Relaxed structures: R-3 CaPtF6(11-20) on Fm-3m PbS(100)

2 cells of CaPtF6(11-20) on 5 of PbS(100), with [1-10-1] along [001]; the film is strained by +3.0% and −1.9% in the plane and −1.2% along its normal. The learned potential PET-MAD placed the film on the substrate, for up to three pairs of terminations. DFT then relaxed up to 6 Å on each side of the interface, with the rest of the substrate held and the rest of the film rigid, and the same atoms of each slab alone.

The interface (16 Ca, 96 F, 40 Pb, 16 Pt and 40 S atoms), relaxed in r2SCAN+rVV10:
208
Lattice="4.2033 4.2033 0 -12.6099 8.4066 0 0 0 56" pbc="T T F"
S 0.006 0.008 6.597
Pb -2.097 2.104 6.551
S -4.197 4.211 6.597
S 0.006 4.211 6.597
Pb -6.301 6.307 6.551
Pb -2.097 6.307 6.551
S -8.401 8.414 6.597
S -4.197 8.414 6.597
Pb -10.504 10.511 6.551
Pb -6.301 10.511 6.551
S -2.097 2.099 9.328
S -6.3 6.302 9.328
S -2.097 6.302 9.328
S -10.503 10.505 9.328
S -6.3 10.505 9.328
Pb -4.201 4.201 9.372
Pb 0.003 4.201 9.372
Pb -8.404 8.404 9.372
Pb -4.201 8.404 9.372
Pb -8.404 12.607 9.372
S 0 0 12.481
Pb -2.102 2.102 12.481
Pb 2.102 2.102 12.481
S -4.203 4.203 12.481
S 0 4.203 12.481
Pb -6.305 6.305 12.481
Pb -2.102 6.305 12.481
S -8.407 8.407 12.481
S -4.203 8.407 12.481
Pb -6.305 10.508 12.481
Pb 0 0 15.453
S -2.102 2.102 15.453
S 2.102 2.102 15.453
Pb -4.203 4.203 15.453
Pb 0 4.203 15.453
S -6.305 6.305 15.453
S -2.102 6.305 15.453
Pb -8.407 8.407 15.453
Pb -4.203 8.407 15.453
S -6.305 10.508 15.453
S 0 0 18.425
Pb -2.102 2.102 18.425
Pb 2.102 2.102 18.425
S -4.203 4.203 18.425
S 0 4.203 18.425
Pb -6.305 6.305 18.425
Pb -2.102 6.305 18.425
S -8.407 8.407 18.425
S -4.203 8.407 18.425
Pb -6.305 10.508 18.425
Pb 0 0 21.398
S -2.102 2.102 21.398
S 2.102 2.102 21.398
Pb -4.203 4.203 21.398
Pb 0 4.203 21.398
S -6.305 6.305 21.398
S -2.102 6.305 21.398
Pb -8.407 8.407 21.398
Pb -4.203 8.407 21.398
S -6.305 10.508 21.398
Pb -2.092 2.079 24.422
Pb 2.094 2.096 24.437
S -0.01 4.212 24.392
Pb -6.299 6.341 24.447
S -4.153 8.419 24.438
S -4.191 4.224 24.541
S 4.197 4.203 24.515
Pb -2.086 6.319 24.52
S -8.385 8.411 24.486
Pb -6.332 10.543 24.504
S -2.101 2.133 27.127
S -10.45 10.454 27.138
S -6.211 6.396 27.2
Pb -0.009 4.084 27.311
Pb -8.453 8.404 27.318
S -6.255 10.526 27.274
Pb -4.239 4.326 27.35
Pb -4.305 8.472 27.357
Pb 3.999 4.283 27.481
S -2.037 6.213 27.619
F 1.928 4.301 29.281
F -0.176 2.521 29.535
F -6.288 4.433 29.748
F -8.039 7.084 29.99
F -4.901 8.619 29.983
F -10.293 10.127 30.402
Pt 1.157 3.27 30.711
Ca -1.538 6.553 30.658
Pt -7.65 5.335 30.862
F -0.041 4.827 30.951
F -3.221 5.299 31.331
Ca -9.403 8.299 31.562
F -7.353 11.755 31.576
F -6.169 6.25 31.737
F 2.513 4.071 31.856
F -3.327 7.858 31.899
F -4.798 10.202 32.108
F 0.395 2.267 32.196
F -7.228 9.055 32.333
F -2.457 3.042 32.363
F -4.992 3.543 32.42
F -9.436 10.056 32.929
Pt -3.464 4.515 33.103
Ca -5.435 7.869 33.086
Ca -1.269 1.417 33.348
Pt -7.663 10.841 33.281
F -1.915 5.493 33.767
F -10.115 7.544 33.758
F -4.46 6.001 33.861
F 0.933 4.871 34.141
F -7.362 6.983 34.165
F -8.29 12.504 34.161
F 1.577 2.222 34.799
F -3.747 3.618 34.789
F -2.637 8.515 34.753
F -5.144 9.241 34.891
F -0.976 2.982 34.954
F -7.901 9.901 34.951
Pt 0.682 3.689 35.656
Pt -7.724 5.791 35.656
Ca -1.419 6.841 35.656
Ca -9.826 8.943 35.656
F 2.339 4.411 36.391
F -6.068 6.513 36.391
F -0.21 5.172 36.54
F -8.616 7.274 36.54
F -3.233 5.903 36.626
F -11.64 8.005 36.626
F 0.393 2.526 37.19
F -3.81 8.832 37.19
F -2.632 3.256 37.274
F -6.835 9.561 37.274
F -5.179 4.021 37.426
F -9.382 10.326 37.426
Ca -1.419 1.587 38.16
Pt -3.521 4.74 38.16
Ca -5.622 7.892 38.16
Pt -7.724 11.045 38.16
F -1.865 5.462 38.895
F -10.271 7.564 38.895
F 3.994 4.122 39.044
F -4.413 6.223 39.044
F 0.97 4.852 39.13
F -7.436 6.954 39.13
F -3.81 3.577 39.694
F -8.014 9.882 39.694
F 1.571 2.206 39.778
F -2.632 8.511 39.778
F -0.975 2.97 39.93
F -5.179 9.275 39.93
Pt 0.682 3.689 40.664
Pt -7.724 5.791 40.664
Ca -1.419 6.841 40.665
Ca -9.826 8.943 40.665
F 2.339 4.411 41.4
F -6.068 6.513 41.4
F -0.21 5.172 41.548
F -8.616 7.274 41.548
F -3.233 5.903 41.634
F -11.64 8.005 41.634
F 0.393 2.526 42.199
F -3.81 8.832 42.199
F -2.632 3.256 42.283
F -6.835 9.561 42.283
F -5.179 4.021 42.434
F -9.382 10.326 42.434
Ca -1.419 1.587 43.169
Pt -3.521 4.74 43.169
Ca -5.622 7.892 43.169
Pt -7.724 11.045 43.169
F -1.865 5.462 43.904
F -10.271 7.564 43.904
F 3.978 4.109 44.051
F -4.429 6.211 44.051
F 1.019 4.794 44.199
F -7.387 6.895 44.199
F -3.806 3.546 44.675
F -8.01 9.851 44.675
F 1.657 2.205 44.872
F -0.851 2.891 44.941
F -2.546 8.51 44.872
F -5.055 9.196 44.941
Pt 0.736 3.666 45.741
Pt -7.671 5.768 45.741
Ca -1.411 6.783 45.715
Ca -9.818 8.884 45.715
F 2.335 4.442 46.53
F -6.071 6.544 46.53
F -0.128 5.168 46.608
F -8.535 7.27 46.608
F -3.333 6.057 46.723
F -11.739 8.158 46.723
F -2.279 3.427 47.048
F -6.482 9.732 47.048
F 0.43 2.569 47.337
F -3.773 8.874 47.337
F -4.975 3.888 47.383
F -9.178 10.193 47.383
Pt -3.322 4.679 48.102
Pt -7.525 10.985 48.102
Ca -1.431 1.637 48.17
Ca -5.634 7.942 48.17
F -1.732 5.458 48.804
F -10.138 7.56 48.804
F -4.438 6.024 49.042
F -8.641 12.328 49.042
F -3.088 3.178 49.354
F -7.291 9.483 49.354

The strained slab of R-3 CaPtF6(11-20) alone (16 Ca, 96 F and 16 Pt atoms), relaxed in r2SCAN+rVV10:
128
Lattice="4.2033 4.2033 0 -12.6099 8.4066 0 0 0 33.6" pbc="T T F"
F 1.111 4.217 6.67
F -8.224 7.062 7.536
F -2.462 8.566 7.524
F -0.805 2.562 7.834
F -10.735 10.262 7.936
F -5.249 8.741 8.122
Pt 0.804 3.44 8.375
Pt -7.856 5.48 8.617
Ca -1.632 6.763 8.741
F -0.262 5.045 8.808
Ca -9.594 8.572 8.874
F 2.421 4.33 9.076
F -3.471 5.597 9.089
F -6.253 6.399 9.249
F -11.706 7.807 9.202
F -9.031 6.458 9.798
F -3.449 8.158 9.825
F -2.753 3.254 10.003
F -7.267 9.38 9.964
F 0.469 2.621 10.142
F -5.22 3.871 10.385
F -9.516 10.267 10.37
Ca -1.399 1.605 10.651
Ca -5.609 7.988 10.671
Pt -3.593 4.769 10.853
Pt -7.826 11.049 10.863
F -1.941 5.715 11.292
F -10.354 7.712 11.415
F 4.049 4.207 11.696
F -4.495 6.284 11.656
F 0.94 4.982 11.798
F -7.425 7.09 11.814
F -2.645 8.619 12.434
F 1.588 2.315 12.483
F -0.993 3.042 12.533
F -3.773 3.828 12.527
F -5.182 9.346 12.493
F -8.034 10.049 12.499
Pt 0.638 3.778 13.296
Pt -7.769 5.879 13.296
Ca -1.463 6.93 13.296
Ca -9.87 9.032 13.296
F 2.294 4.5 14.031
F -6.112 6.601 14.031
F -0.254 5.261 14.18
F -8.66 7.362 14.18
F -3.277 5.992 14.265
F -11.684 8.093 14.265
F 0.349 2.615 14.83
F -3.854 8.92 14.83
F -2.676 3.345 14.914
F -6.879 9.65 14.914
F -5.223 4.109 15.066
F -9.426 10.414 15.066
Ca -1.463 1.676 15.8
Pt -3.565 4.829 15.8
Ca -5.667 7.981 15.8
Pt -7.769 11.134 15.8
F -1.909 5.55 16.535
F -10.316 7.652 16.535
F 3.95 4.21 16.684
F -4.457 6.311 16.684
F 0.926 4.941 16.77
F -7.48 7.042 16.77
F -3.854 3.666 17.334
F -8.058 9.971 17.334
F 1.527 2.294 17.418
F -2.676 8.599 17.418
F -1.02 3.059 17.57
F -5.223 9.364 17.57
Pt 0.638 3.778 18.304
Pt -7.769 5.879 18.304
Ca -1.463 6.93 18.305
Ca -9.87 9.032 18.305
F 2.294 4.5 19.04
F -6.112 6.601 19.04
F -0.254 5.261 19.189
F -8.66 7.362 19.189
F -3.277 5.992 19.274
F -11.684 8.093 19.274
F 0.349 2.615 19.839
F -3.854 8.92 19.839
F -2.676 3.345 19.922
F -6.879 9.65 19.922
F -5.223 4.109 20.074
F -9.426 10.414 20.074
Ca -1.463 1.676 20.809
Pt -3.565 4.829 20.808
Ca -5.667 7.981 20.809
Pt -7.769 11.134 20.808
F -1.909 5.55 21.544
F -10.316 7.652 21.544
F 3.934 4.197 21.691
F -4.473 6.299 21.691
F 0.975 4.882 21.839
F -7.432 6.984 21.839
F -3.851 3.634 22.314
F -8.054 9.939 22.314
F 1.613 2.294 22.512
F -2.591 8.599 22.512
F -0.895 2.979 22.581
F -5.099 9.284 22.581
Pt 0.692 3.755 23.381
Pt -7.715 5.856 23.381
Ca -1.455 6.871 23.355
Ca -9.862 8.973 23.355
F 2.291 4.53 24.17
F -0.172 5.257 24.248
F -6.116 6.632 24.17
F -8.579 7.358 24.248
F -3.377 6.145 24.363
F -11.784 8.247 24.363
F -2.323 3.516 24.688
F -6.526 9.821 24.688
F 0.386 2.657 24.977
F -5.019 3.976 25.023
F -3.817 8.962 24.977
F -9.223 10.281 25.023
Pt -3.366 4.768 25.742
Pt -7.569 11.073 25.742
Ca -1.475 1.726 25.81
Ca -5.678 8.031 25.81
F -1.776 5.546 26.444
F -10.183 7.648 26.444
F 3.924 4.01 26.681
F -4.482 6.112 26.681
F -3.132 3.267 26.994
F -7.335 9.572 26.994
